Relaxed structures from a DFT study of these cases:
- the reaction O-H* + Ru(EtCp)2 → O-Ru(EtCp)* + EtCpH (Ru(EtCp)2 = bis(ethylcyclopentadienyl)ruthenium) at a full inhibitor layer of acetic acid (bound by AcOH + OH* → C2H3O2* + H2O; 3.4 per nm²), less one molecule per cell, on amorphous SiO2 with 4.1 OH per nm²
- bis(ethylcyclopentadienyl)ruthenium adsorbed on a full inhibitor layer of acetic acid (bound by AcOH + OH* → C2H3O2* + H2O; 3.4 per nm²), less one molecule per cell, on amorphous SiO2 with 4.1 OH per nm²
- the reaction [C2H3O2]* + Ru(EtCp)2 → EtCp* + [C2H3O2]Ru(EtCp) (Ru(EtCp)2 = bis(ethylcyclopentadienyl)ruthenium) at a full inhibitor layer of acetic acid (bound by AcOH + OH* → C2H3O2* + H2O; 3.4 per nm²), less one molecule per cell, on amorphous SiO2 with 4.1 OH per nm²
- the reaction [C2H3O2]* + Ru(EtCp)2 → EtCp* + [C2H3O2]Ru(EtCp) (Ru(EtCp)2 = bis(ethylcyclopentadienyl)ruthenium) at a full inhibitor layer of acetic acid (bound by AcOH + OH* → C2H3O2* + H2O; 3.4 per nm²) on amorphous SiO2 with 4.1 OH per nm²
- the reaction O-H* + Ru(EtCp)2 → O-Ru(EtCp)* + EtCpH (Ru(EtCp)2 = bis(ethylcyclopentadienyl)ruthenium) at a full inhibitor layer of acetic acid (bound by AcOH + OH* → C2H3O2* + H2O; 3.4 per nm²) on amorphous SiO2 with 4.1 OH per nm²
- bis(ethylcyclopentadienyl)ruthenium adsorbed on a full inhibitor layer of acetic acid (bound by AcOH + OH* → C2H3O2* + H2O; 3.4 per nm²) on amorphous SiO2 with 4.1 OH per nm²

They can include metastable forms and reference structures, such as a clean host or a free molecule. Learned potentials proposed many of the starting structures, and made any amorphous part.

A slab (C24H40O65RuSi29), relaxed in r2SCAN+rVV10 with the first 34 atoms held:
159
Lattice="12.0481 0 0 -0.1842 12.0409 0 0 0 30" pbc="T T F"
H 6.495 8.504 6
H 1.397 2.37 6.221
H 5.891 4.253 6.189
H 11.44 11.547 6.236
O 0.269 11.591 6.618
O 0.771 2.226 6.933
O 8.161 3.645 7.092
H 10.633 4.226 7.212
Si 6.606 3.958 7.436
Si 6.571 8.685 7.449
Si 0.771 0.764 7.654
O 7.192 10.182 7.744
H 2.94 4.14 7.884
Si 9.444 3.98 8.027
O 5.941 2.668 8.148
O 7.549 7.546 8.092
O 5.076 8.57 8.086
O 2.237 0.405 8.21
O 6.488 5.182 8.481
O 9.145 0.083 8.704
O 11.695 0.874 8.784
O 9.067 5.368 8.81
O 3.884 10.753 8.875
O 9.703 2.679 8.951
Si 7.654 6.183 8.968
Si 7.948 10.878 9.001
Si 3.326 0.06 9.346
Si 10.2 1.178 9.301
Si 4.285 9.267 9.312
O 8.806 9.659 9.647
O 2.968 8.441 9.835
O 6.863 11.426 10.101
O 5.329 9.28 10.562
O 2.308 11.819 10.685
Si 2.998 4.317 9.335
O 2.957 5.905 9.526
O 4.466 1.172 9.664
Si 5.354 2.527 9.667
O 4.376 3.763 9.981
O 1.792 3.587 10.137
O 7.305 6.462 10.513
Si 2.815 7.044 10.641
O 6.51 2.64 10.824
O 10.356 1.113 10.902
Si 9.24 9.493 11.197
O 1.414 6.783 11.433
O 10.732 10.02 11.434
O 11.745 3.317 11.577
O 4.13 7.06 11.615
O 9.044 3.2 11.713
Si 1.319 3.34 11.668
O 9.047 7.978 11.689
Si 7.136 11.479 11.711
Si 10.459 2.4 11.894
Si 7.699 7.115 11.925
Si 4.981 8.421 11.93
Si 7.622 2.46 11.992
Si 2.017 0.311 12.128
O 7.931 0.878 12.078
O 8.239 10.386 12.082
O 1.966 1.937 12.195
O 0.34 11.83 12.378
O 6.436 7.981 12.496
O 1.796 4.558 12.651
Si 11.444 10.592 12.765
O 5.925 11.234 12.758
Si 1.27 6.088 12.933
O 4.001 9.304 12.863
O 8.055 5.985 13.009
O 2.792 11.685 13.25
O 0.265 9.344 13.302
O 10.674 1.856 13.385
O 7.216 2.828 13.528
O 11.91 5.941 13.744
H 5.745 5.267 13.796
O 2.027 7.26 13.79
O 10.35 11.228 13.805
Si 3.39 10.337 13.946
H 3.552 3.195 14.297
Si 10.336 0.681 14.424
H 4.202 5.923 14.44
Si 1.185 8.537 14.372
Si 5.955 11.316 14.4
Si 8.499 6.084 14.565
C 5.242 5.701 14.661
O 6.235 0.824 14.816
Si 7.447 1.864 14.83
H 2.12 2.339 14.836
O 9.803 7.015 14.766
O 2.271 9.619 14.873
O 7.217 10.415 14.945
O 8.842 1.039 14.953
O 4.545 10.804 14.953
O 8.861 4.619 15.111
C 5.939 6.934 15.135
C 3.052 2.795 15.18
Si 11.339 6.595 15.166
O 7.271 6.793 15.387
O 5.408 7.987 15.363
H 5.288 4.965 15.469
O 0.162 7.953 15.468
O 11.525 0.854 15.555
H 3.662 2.027 15.651
H 8.222 4.166 15.688
O 2.258 4.998 15.728
H 9.209 9.286 15.993
C 2.722 3.89 16.146
H 1.702 11.953 16.086
O 7.306 2.812 16.157
C 7.415 10.4 16.302
H 0.27 3.061 16.405
H 3.298 7.987 16.36
C 11.67 11.96 16.488
H 10.28 5.07 16.615
C 8.431 9.416 16.741
C 11.148 5.71 16.806
C 1.222 0.049 16.942
H 7.913 8.463 16.861
O 10.876 11.138 16.865
H 9.95 3.036 17.044
O 6.776 11.126 17.023
H 5.414 1.216 17.054
C 6.462 3.078 17.225
H 1.406 1.054 17.324
C 0.032 3.376 17.425
O 2.878 3.73 17.389
C 3.18 7.608 17.362
O 6.405 4.21 17.61
C 0.106 4.873 17.576
H 4.999 6.298 17.602
H 10.084 7.595 17.569
H 8.854 9.734 17.689
H 1.259 11.343 17.698
C 5.779 1.9 17.817
C 10.695 2.84 17.816
Ru 2.144 5.793 17.782
C 10.751 6.775 17.797
H 10.715 1.76 17.977
C 4.087 6.713 18.002
H 0.782 2.934 18.082
H 1.26 8.546 18.052
C 2.094 7.891 18.247
H 6.513 1.331 18.393
H 4.973 2.247 18.458
H 10.352 3.306 18.743
C 0.238 5.436 18.866
C 11.41 6.603 18.954
C 3.549 6.395 19.296
C 2.352 7.153 19.453
H 0.493 4.84 19.738
H 4.577 4.612 19.763
H 11.31 7.238 19.826
C 4.18 5.482 20.292
H 1.728 7.133 20.333
H 6.088 6.511 20.367
H 3.418 5.122 20.989
C 5.31 6.177 21.055
H 4.94 7.05 21.595
H 5.766 5.496 21.776

A slab (C15H28O63Si29), relaxed in r2SCAN+rVV10 with the first 34 atoms held:
135
Lattice="12.0481 0 0 -0.1842 12.0409 0 0 0 30" pbc="T T F"
H 6.495 8.504 6
H 1.397 2.37 6.221
H 5.891 4.253 6.189
H 11.44 11.547 6.235
O 0.269 11.591 6.618
O 0.771 2.226 6.933
O 8.161 3.645 7.092
H 10.633 4.226 7.212
Si 6.606 3.958 7.436
Si 6.571 8.685 7.449
Si 0.771 0.764 7.654
O 7.192 10.182 7.744
H 2.94 4.14 7.884
Si 9.444 3.98 8.027
O 5.941 2.668 8.148
O 7.549 7.546 8.092
O 5.076 8.57 8.086
O 2.237 0.405 8.21
O 6.488 5.182 8.481
O 9.145 0.083 8.704
O 11.695 0.874 8.784
O 9.067 5.368 8.81
O 3.884 10.753 8.875
O 9.703 2.679 8.951
Si 7.654 6.183 8.968
Si 7.948 10.878 9.001
Si 3.326 0.06 9.346
Si 10.2 1.178 9.301
Si 4.285 9.267 9.312
O 8.806 9.659 9.647
O 2.968 8.441 9.835
O 6.863 11.426 10.101
O 5.329 9.28 10.562
O 2.308 11.819 10.685
Si 3 4.297 9.328
O 2.978 5.89 9.482
O 4.468 1.167 9.661
Si 5.352 2.522 9.66
O 4.372 3.753 9.986
O 1.792 3.566 10.127
O 7.309 6.456 10.516
Si 2.832 7.029 10.588
O 6.524 2.644 10.786
O 10.334 1.101 10.905
Si 9.216 9.494 11.214
O 1.386 6.804 11.301
O 10.69 10.04 11.511
O 11.739 3.282 11.562
O 4.126 7.034 11.584
O 9.033 3.184 11.748
Si 1.312 3.31 11.655
O 9.025 7.978 11.708
Si 7.105 11.474 11.714
Si 10.448 2.379 11.904
Si 7.688 7.095 11.941
Si 4.97 8.401 11.922
Si 7.595 2.459 11.983
Si 2.01 0.283 12.14
O 7.891 0.876 12.084
O 8.207 10.383 12.094
O 1.968 1.92 12.208
O 0.327 11.814 12.385
O 6.414 7.951 12.509
O 1.753 4.581 12.597
O 5.883 11.208 12.742
Si 1.186 6.112 12.767
Si 11.413 10.613 12.839
O 3.975 9.247 12.869
O 8.036 5.953 13.018
O 2.759 11.613 13.258
O 10.688 1.853 13.399
O 0.192 9.342 13.391
O 7.095 2.848 13.483
O 11.77 6.017 13.46
O 1.947 7.206 13.717
H 5.784 5.163 13.777
O 10.379 11.285 13.923
Si 3.351 10.265 13.966
H 4.223 5.939 14.179
Si 1.134 8.469 14.39
Si 5.905 11.296 14.386
Si 10.249 0.745 14.478
C 5.186 5.617 14.566
Si 8.447 5.966 14.587
O 6.122 0.817 14.766
Si 7.312 1.88 14.783
H 2.87 2.876 14.844
O 9.749 6.895 14.832
O 8.714 1.08 14.86
H 1.111 2.974 14.877
O 2.25 9.516 14.89
O 7.183 10.423 14.937
Si 11.307 6.46 14.998
O 4.522 10.73 14.954
O 8.85 4.491 15.081
H 2.287 5.228 15.156
C 5.875 6.777 15.213
H 5.023 4.86 15.337
O 7.214 6.61 15.444
O 0.124 7.78 15.45
C 2.012 3.121 15.475
O 5.332 7.78 15.581
H 8.272 4.067 15.739
O 11.229 1.106 15.762
H 11.199 4.174 15.763
C 2.109 4.554 16
H 9.197 9.312 16.018
O 7.17 2.799 16.131
H 1.974 2.407 16.3
C 11.561 5.086 16.251
C 7.389 10.4 16.3
H 4.595 1.847 16.534
H 2.988 4.657 16.644
H 7.851 8.408 16.702
C 8.367 9.37 16.72
C 0.916 5.006 16.774
C 11.005 0.577 16.993
O 6.777 11.148 17.019
C 6.223 3.079 17.106
O 9.979 11.776 17.168
C 5.252 1.988 17.395
C 10.76 5.505 17.446
H 9.688 5.639 17.447
H 5.769 1.039 17.545
O 6.273 4.15 17.634
H 8.719 9.592 17.721
H 0.881 0.823 17.835
C 11.908 1.155 18.032
H 11.906 2.245 17.971
C 0.905 5.409 18.069
H 4.665 2.265 18.266
C 11.604 5.722 18.479
H 1.782 5.487 18.7
H 11.599 0.824 19.018
H 11.32 6.071 19.463

A molecule (C9H12O2Ru), relaxed in r2SCAN+rVV10:
24
C9H12O2Ru
C -1.143 1.025 -4.205
C -0.62 0.877 -2.816
O -1.245 1.394 -1.833
O 0.469 0.257 -2.593
H -0.838 2.004 -4.581
H -2.231 0.997 -4.202
H -0.729 0.259 -4.855
Ru 0.275 0.689 -0.508
C -0.165 0.928 1.552
C 0.26 -0.417 1.261
C -0.529 -1.658 1.504
C -0.285 -2.212 2.911
C 1.61 -0.357 0.761
C 1.982 1.013 0.668
C 0.879 1.81 1.156
H -1.135 1.212 1.932
H -1.592 -1.44 1.368
H -0.259 -2.408 0.756
H -0.568 -1.482 3.671
H 0.769 -2.452 3.056
H -0.867 -3.12 3.076
H 2.201 -1.204 0.447
H 2.914 1.396 0.28
H 0.85 2.889 1.193

A slab (C22H38O64RuSi29), relaxed in r2SCAN+rVV10 with the first 34 atoms held:
154
Lattice="12.0481 0 0 -0.1842 12.0409 0 0 0 30" pbc="T T F"
H 6.495 8.504 6
H 1.397 2.37 6.221
H 5.891 4.253 6.189
H 11.44 11.547 6.235
O 0.269 11.591 6.618
O 0.771 2.226 6.933
O 8.161 3.645 7.092
H 10.633 4.226 7.212
Si 6.606 3.958 7.436
Si 6.571 8.685 7.449
Si 0.771 0.764 7.654
O 7.192 10.182 7.744
H 2.94 4.14 7.884
Si 9.444 3.98 8.027
O 5.941 2.668 8.148
O 7.549 7.546 8.092
O 5.076 8.57 8.086
O 2.237 0.405 8.21
O 6.488 5.182 8.481
O 9.145 0.083 8.704
O 11.695 0.874 8.784
O 9.067 5.368 8.81
O 3.884 10.753 8.875
O 9.703 2.679 8.951
Si 7.654 6.183 8.968
Si 7.948 10.878 9.001
Si 3.326 0.06 9.346
Si 10.2 1.178 9.301
Si 4.285 9.267 9.312
O 8.806 9.659 9.647
O 2.968 8.441 9.835
O 6.863 11.426 10.101
O 5.329 9.28 10.562
O 2.308 11.819 10.685
Si 2.998 4.299 9.327
O 2.997 5.894 9.469
O 4.471 1.165 9.663
Si 5.349 2.524 9.655
O 4.367 3.75 9.986
O 1.788 3.58 10.133
O 7.312 6.465 10.52
Si 2.842 7.024 10.584
O 6.536 2.665 10.759
O 10.335 1.102 10.906
Si 9.206 9.486 11.216
O 1.411 6.782 11.308
O 10.691 10.016 11.489
O 11.74 3.278 11.566
O 4.136 7.035 11.582
Si 1.311 3.312 11.662
O 9.005 7.976 11.745
Si 7.111 11.49 11.71
O 9.044 3.183 11.761
Si 10.457 2.37 11.924
Si 4.968 8.405 11.918
Si 7.594 2.477 11.962
Si 7.665 7.089 11.96
Si 2.012 0.294 12.136
O 7.89 0.895 12.055
O 8.206 10.392 12.094
O 1.976 1.924 12.208
O 0.327 11.824 12.352
O 6.405 7.966 12.524
O 1.752 4.567 12.616
Si 1.219 6.099 12.782
Si 11.422 10.617 12.799
O 5.891 11.25 12.752
O 3.982 9.255 12.872
O 7.961 5.932 13.04
O 0.235 9.362 13.344
O 2.76 11.621 13.255
O 10.731 1.826 13.41
O 7.039 2.87 13.443
O 11.752 6.072 13.388
O 1.961 7.215 13.714
O 10.38 11.262 13.88
Si 3.357 10.285 13.96
H 5.592 4.792 14.112
H 5.136 6.475 14.302
Si 1.151 8.484 14.35
Si 5.901 11.369 14.39
Si 10.243 0.714 14.471
Si 8.539 5.726 14.531
O 9.181 4.247 14.604
O 8.675 1.05 14.733
Si 7.323 1.926 14.743
O 6.106 0.875 14.8
C 5.2 5.519 14.826
Si 11.281 6.519 14.889
O 9.701 6.826 14.85
O 2.275 9.504 14.885
O 4.552 10.711 14.944
O 7.174 10.49 14.964
H 4.212 5.223 15.169
O 0.087 7.816 15.39
H 9.462 3.911 15.474
O 1.583 4.963 15.574
O 7.42 5.994 15.686
H 9.465 9.576 15.689
O 11.018 0.824 15.883
O 11.471 5.339 16.034
C 6.123 5.664 15.992
O 7.179 2.804 16.128
C 7.68 10.595 16.226
C 0.645 4.809 16.316
H 1.366 1.547 16.366
H 10.601 1.415 16.524
H 8.262 8.575 16.474
C 8.724 9.565 16.488
C 2.156 0.951 16.794
H 3.901 2.357 16.887
O 9.225 2.931 17.034
O 7.301 11.436 17.004
C 3.493 1.373 17.068
O 5.813 5.559 17.144
H 0.976 11.005 17.071
C 8.017 2.876 17.181
H 3.719 9.206 17.173
C 1.863 11.616 17.165
H 9.191 9.746 17.452
C 4.204 0.255 17.602
C 0.648 4.078 17.611
H 11.837 3.407 17.664
C 3.13 11.175 17.667
H 1.572 3.523 17.754
H 5.246 0.241 17.881
C 3.474 9.778 18.077
H 11.365 0.13 18.331
H 6.507 3.644 18.434
H 0.525 4.809 18.414
C 7.304 2.901 18.481
H 2.582 9.307 18.502
H 6.837 1.924 18.633
H 5.55 10.093 18.622
Ru 2.552 0.73 18.937
C 4.636 9.684 19.057
C 10.871 0.264 19.295
H 7.994 3.12 19.289
H 4.832 8.645 19.327
H 9.746 11.751 19.285
H 10.624 1.323 19.402
H 0.504 2.611 19.893
H 4.421 10.247 19.967
C 1.253 1.915 20.236
H 11.808 10.763 20.299
H 3.082 3.198 20.431
C 11.599 11.829 20.42
C 1.036 0.524 20.502
C 2.617 2.228 20.523
C 3.255 1.032 20.973
C 2.097 12.027 20.961
H 4.288 0.936 21.273
H 2.263 10.999 21.251
H 11.079 11.93 21.381

A slab (C22H38O64RuSi29), relaxed in r2SCAN+rVV10 with the first 34 atoms held:
154
Lattice="12.0481 0 0 -0.1842 12.0409 0 0 0 30" pbc="T T F"
H 6.495 8.504 6
H 1.397 2.37 6.221
H 5.891 4.253 6.189
H 11.44 11.547 6.236
O 0.269 11.591 6.618
O 0.771 2.226 6.933
O 8.161 3.645 7.092
H 10.633 4.226 7.212
Si 6.606 3.958 7.436
Si 6.571 8.685 7.449
Si 0.771 0.764 7.654
O 7.192 10.182 7.744
H 2.94 4.14 7.884
Si 9.444 3.98 8.027
O 5.941 2.668 8.148
O 7.549 7.546 8.092
O 5.076 8.57 8.086
O 2.237 0.405 8.21
O 6.488 5.182 8.481
O 9.145 0.083 8.704
O 11.695 0.874 8.784
O 9.067 5.368 8.81
O 3.884 10.753 8.875
O 9.703 2.679 8.951
Si 7.654 6.183 8.968
Si 7.948 10.878 9.001
Si 3.326 0.06 9.346
Si 10.2 1.178 9.301
Si 4.285 9.267 9.312
O 8.806 9.659 9.647
O 2.968 8.441 9.835
O 6.863 11.426 10.101
O 5.329 9.28 10.562
O 2.308 11.819 10.685
Si 2.998 4.297 9.332
O 2.992 5.893 9.474
O 4.471 1.165 9.662
Si 5.355 2.522 9.662
O 4.37 3.749 9.985
O 1.791 3.595 10.159
O 7.3 6.473 10.515
Si 2.854 7.026 10.585
O 6.523 2.657 10.793
O 10.345 1.093 10.904
Si 9.218 9.472 11.206
O 1.426 6.802 11.325
O 10.721 9.973 11.432
O 11.739 3.267 11.589
O 4.146 7.033 11.581
O 9.048 3.162 11.749
Si 1.308 3.309 11.684
O 9.012 7.963 11.738
Si 7.12 11.475 11.713
Si 10.458 2.349 11.938
Si 4.971 8.408 11.919
Si 7.604 2.456 11.981
Si 7.66 7.096 11.953
Si 2.017 0.291 12.137
O 7.905 0.877 12.052
O 8.219 10.377 12.084
O 1.981 1.923 12.22
O 0.332 11.815 12.344
O 6.409 7.979 12.524
O 1.73 4.569 12.652
Si 11.446 10.575 12.743
Si 1.203 6.108 12.779
O 5.909 11.244 12.77
O 3.978 9.242 12.877
O 7.93 5.933 13.028
O 2.773 11.611 13.244
O 0.305 9.338 13.262
O 10.735 1.778 13.415
O 11.734 6.104 13.37
O 7.104 2.824 13.492
O 1.951 7.161 13.784
O 10.354 11.173 13.79
Si 3.364 10.282 13.963
H 5.629 4.727 14.068
H 5.253 6.423 14.318
Si 1.154 8.486 14.346
Si 10.287 0.615 14.444
O 9.366 4.252 14.388
Si 5.921 11.347 14.413
Si 8.595 5.658 14.467
O 8.722 0.94 14.74
Si 7.402 1.859 14.781
C 5.275 5.447 14.807
O 9.681 6.823 14.842
O 6.154 0.847 14.857
Si 11.27 6.543 14.876
O 2.275 9.506 14.892
O 4.556 10.706 14.949
O 7.179 10.434 14.966
H 4.276 5.183 15.144
H 9.632 3.807 15.223
O 0.031 7.883 15.361
H 1.288 11.951 15.612
O 7.518 5.737 15.695
O 11.127 0.544 15.798
H 1.183 2.603 15.752
H 9.541 9.706 15.811
O 11.683 5.343 15.91
C 6.197 5.504 15.981
C 2.061 0.58 16.217
O 7.378 2.737 16.179
C 1.889 1.998 16.305
C 7.629 10.522 16.255
H 11.396 1.259 16.388
H 8.365 8.536 16.37
C 8.729 9.553 16.525
O 9.532 3.078 16.718
O 7.162 11.304 17.041
C 3.107 0.207 17.111
C 8.367 2.979 17.061
O 5.868 5.399 17.128
C 2.833 2.494 17.256
C 11.654 5.316 17.288
H 3.296 11.248 17.275
H 9.629 5.976 17.544
H 9.084 9.677 17.544
H 2.929 3.525 17.559
H 10.836 7.252 17.671
C 3.591 1.388 17.758
O 0.359 4.6 17.876
C 10.628 6.208 17.921
H 5.657 1.476 18.137
H 10.835 11.648 18.214
Ru 1.485 1.09 18.251
C 7.896 3.136 18.457
H 7.049 3.822 18.477
H 10.894 2.278 18.634
C 4.731 1.437 18.722
H 7.544 2.167 18.817
H 0.767 9.777 18.777
C 11.652 0.177 18.878
H 10.658 6.084 19
C 11.582 1.588 19.099
H 8.709 3.489 19.086
H 4.718 3.564 19.165
H 4.767 0.491 19.271
C 4.666 2.609 19.691
C 0.492 11.685 19.662
C 0.866 10.241 19.763
C 0.558 1.937 20.032
H 1.92 10.16 20.04
H 3.726 2.588 20.246
C 1.254 0.739 20.384
H 5.488 2.576 20.409
H 0.771 2.933 20.388
H 10.995 9.537 20.5
H 0.292 8.436 20.835
C 0.002 9.487 20.777
H 2.084 0.663 21.072
H 0.101 9.922 21.773

A slab (C22H38O64RuSi29), relaxed in r2SCAN+rVV10 with the first 34 atoms held:
154
Lattice="12.0481 0 0 -0.1842 12.0409 0 0 0 30" pbc="T T F"
H 6.495 8.504 6
H 1.397 2.37 6.221
H 5.891 4.253 6.189
H 11.44 11.547 6.236
O 0.269 11.591 6.618
O 0.771 2.226 6.933
O 8.161 3.645 7.092
H 10.633 4.226 7.212
Si 6.606 3.958 7.436
Si 6.571 8.685 7.449
Si 0.771 0.764 7.654
O 7.192 10.182 7.744
H 2.94 4.14 7.884
Si 9.444 3.98 8.027
O 5.941 2.668 8.148
O 7.549 7.546 8.092
O 5.076 8.57 8.086
O 2.237 0.405 8.21
O 6.488 5.182 8.481
O 9.145 0.083 8.704
O 11.695 0.874 8.784
O 9.067 5.368 8.81
O 3.884 10.753 8.875
O 9.703 2.679 8.951
Si 7.654 6.183 8.968
Si 7.948 10.878 9.001
Si 3.326 0.06 9.346
Si 10.2 1.178 9.301
Si 4.285 9.267 9.312
O 8.806 9.659 9.647
O 2.968 8.441 9.835
O 6.863 11.426 10.101
O 5.329 9.28 10.562
O 2.308 11.819 10.685
Si 2.996 4.302 9.328
O 2.993 5.896 9.47
O 4.471 1.165 9.664
Si 5.35 2.526 9.658
O 4.365 3.75 9.983
O 1.787 3.588 10.139
O 7.308 6.472 10.513
Si 2.844 7.025 10.586
O 6.529 2.67 10.774
O 10.331 1.098 10.906
Si 9.211 9.492 11.212
O 1.411 6.781 11.311
O 10.699 10.02 11.472
O 11.736 3.271 11.567
O 4.137 7.036 11.582
Si 1.307 3.313 11.665
O 9.016 7.983 11.736
Si 7.113 11.493 11.711
O 9.043 3.184 11.769
Si 10.452 2.364 11.925
Si 7.679 7.089 11.948
Si 4.979 8.397 11.921
Si 7.59 2.482 11.978
Si 2.017 0.297 12.135
O 7.886 0.9 12.057
O 8.214 10.398 12.093
O 1.978 1.927 12.209
O 0.331 11.828 12.354
O 6.419 7.955 12.522
O 1.731 4.566 12.629
Si 1.21 6.101 12.785
Si 11.431 10.613 12.784
O 5.899 11.252 12.762
O 3.999 9.255 12.877
O 8.032 5.914 12.987
O 0.245 9.358 13.325
O 2.767 11.622 13.253
O 10.724 1.818 13.411
O 11.742 6.083 13.4
O 7.061 2.869 13.471
O 1.956 7.212 13.72
O 10.383 11.244 13.866
Si 3.364 10.285 13.955
Si 1.153 8.487 14.343
Si 5.9 11.376 14.398
Si 10.251 0.693 14.465
Si 8.531 5.748 14.505
O 8.68 1.011 14.738
O 9.126 4.264 14.691
O 6.115 0.879 14.817
Si 7.345 1.918 14.762
Si 11.272 6.541 14.898
O 9.687 6.842 14.868
O 2.277 9.507 14.879
O 7.17 10.488 14.977
O 4.548 10.723 14.952
O 7.174 6.109 15.391
O 0.081 7.839 15.391
H 9.465 4.002 15.563
O 1.589 5.021 15.643
H 9.568 9.811 15.806
O 11.043 0.782 15.869
O 11.457 5.36 16.043
O 7.247 2.742 16.191
C 7.646 10.59 16.246
H 8.408 8.608 16.305
H 1.344 1.565 16.368
C 0.628 4.844 16.35
H 10.639 1.392 16.503
C 8.75 9.624 16.506
H 4.969 5.744 16.729
C 7.086 5.932 16.725
C 2.112 0.968 16.832
H 0.971 10.993 16.924
O 9.33 2.747 17.027
H 5.552 7.367 17.033
O 7.203 11.385 17.04
H 3.806 2.404 17.118
H 3.682 9.243 17.131
C 1.829 11.617 17.122
C 3.409 1.406 17.233
C 8.129 2.706 17.21
C 5.741 6.313 17.25
O 8.012 5.511 17.379
H 9.098 9.718 17.53
H 11.852 3.339 17.598
C 0.6 4.084 17.629
C 3.066 11.179 17.696
C 4.109 0.281 17.762
H 1.553 3.603 17.822
H 5.128 0.278 18.116
C 3.412 9.769 18.054
H 11.063 11.641 18.239
H 5.692 6.141 18.321
H 0.345 4.774 18.437
H 2.514 9.272 18.434
C 7.482 2.582 18.542
H 6.553 3.146 18.575
H 7.236 1.524 18.677
H 5.48 10.05 18.654
H 9.427 12.011 18.802
Ru 2.341 0.641 18.993
C 4.55 9.645 19.06
C 10.462 11.868 19.12
H 11.052 1.943 19.178
H 8.167 2.9 19.322
H 4.725 8.601 19.324
C 11.179 1.069 19.824
H 10.486 10.998 19.781
H 4.318 10.194 19.974
C 0.565 0.981 20.244
H 1.229 3.113 20.164
C 1.464 2.085 20.391
H 10.57 1.268 20.717
H 0.677 10.852 20.727
C 1.077 11.854 20.697
C 2.696 1.607 20.926
C 2.57 0.199 21.117
H 3.562 2.205 21.165
H 3.139 11.586 21.527

A slab (C8H20O64Si29), relaxed in r2SCAN+rVV10 with the first 34 atoms held:
121
Lattice="12.0481 0 0 -0.1842 12.0409 0 0 0 27.5" pbc="T T F"
H 6.495 8.504 6
H 1.397 2.37 6.221
H 5.891 4.253 6.189
H 11.44 11.547 6.235
O 0.269 11.591 6.618
O 0.771 2.226 6.933
O 8.161 3.645 7.092
H 10.633 4.226 7.212
Si 6.606 3.958 7.436
Si 6.571 8.685 7.449
Si 0.771 0.764 7.654
O 7.192 10.182 7.743
H 2.94 4.14 7.884
Si 9.444 3.98 8.027
O 5.941 2.668 8.148
O 7.549 7.546 8.092
O 5.076 8.57 8.086
O 2.237 0.405 8.21
O 6.488 5.182 8.481
O 9.145 0.083 8.704
O 11.695 0.874 8.784
O 9.067 5.368 8.81
O 3.884 10.753 8.875
O 9.703 2.679 8.951
Si 7.654 6.183 8.968
Si 7.948 10.878 9
Si 3.326 0.06 9.347
Si 10.2 1.178 9.301
Si 4.285 9.267 9.312
O 8.806 9.659 9.647
O 2.968 8.441 9.835
O 6.863 11.426 10.101
O 5.329 9.28 10.562
O 2.308 11.819 10.685
Si 3 4.298 9.326
O 3.007 5.893 9.468
O 4.472 1.163 9.663
Si 5.351 2.522 9.655
O 4.367 3.746 9.988
O 1.789 3.578 10.127
O 7.315 6.459 10.523
Si 2.845 7.023 10.58
O 6.539 2.662 10.758
O 10.339 1.102 10.906
Si 9.201 9.485 11.218
O 1.411 6.778 11.295
O 10.685 10.016 11.494
O 11.742 3.28 11.569
O 4.134 7.039 11.585
Si 1.313 3.313 11.657
O 9.008 7.974 11.743
Si 7.106 11.491 11.712
O 9.047 3.182 11.757
Si 10.46 2.369 11.924
Si 4.971 8.406 11.92
Si 7.599 2.474 11.959
Si 7.671 7.085 11.962
Si 2.006 0.291 12.133
O 7.897 0.893 12.051
O 8.194 10.384 12.094
O 1.97 1.922 12.207
O 0.324 11.814 12.354
O 6.408 7.961 12.522
O 1.763 4.569 12.605
Si 1.228 6.103 12.774
Si 11.416 10.611 12.806
O 5.881 11.269 12.752
O 4 9.256 12.89
O 7.975 5.938 13.048
O 2.752 11.617 13.254
O 10.734 1.82 13.409
O 7.043 2.869 13.44
O 11.762 6.065 13.382
O 0.217 9.356 13.365
O 1.967 7.234 13.691
O 10.375 11.259 13.885
Si 3.355 10.286 13.965
H 5.613 4.796 14.079
H 5.183 6.484 14.272
Si 1.15 8.48 14.359
Si 5.89 11.385 14.392
Si 10.243 0.711 14.473
Si 8.558 5.699 14.532
O 9.199 4.218 14.572
O 8.674 1.043 14.729
Si 7.33 1.93 14.743
O 6.104 0.89 14.809
C 5.222 5.525 14.791
Si 11.309 6.487 14.895
O 9.726 6.783 14.884
O 2.266 9.515 14.893
O 7.152 10.487 14.951
O 4.529 10.752 14.957
H 4.224 5.245 15.117
H 9.507 3.881 15.433
O 0.106 7.785 15.401
O 1.635 5.001 15.476
O 7.439 5.94 15.695
H 9.441 9.568 15.715
O 11.016 0.831 15.887
O 11.52 5.251 15.988
C 6.126 5.649 15.973
O 7.207 2.814 16.127
C 0.688 4.669 16.148
C 7.646 10.581 16.222
H 8.21 8.551 16.433
H 10.584 1.433 16.508
C 8.674 9.538 16.49
H 0.527 2.641 16.658
O 9.271 2.911 16.996
O 7.268 11.426 16.993
O 5.79 5.561 17.119
C 8.064 2.895 17.161
C 0.7 3.589 17.174
H 9.111 9.689 17.471
H 1.683 3.541 17.636
H 11.962 3.726 17.913
H 6.725 3.877 18.445
C 7.377 3.001 18.471
H 6.743 2.124 18.607
H 8.104 3.082 19.273
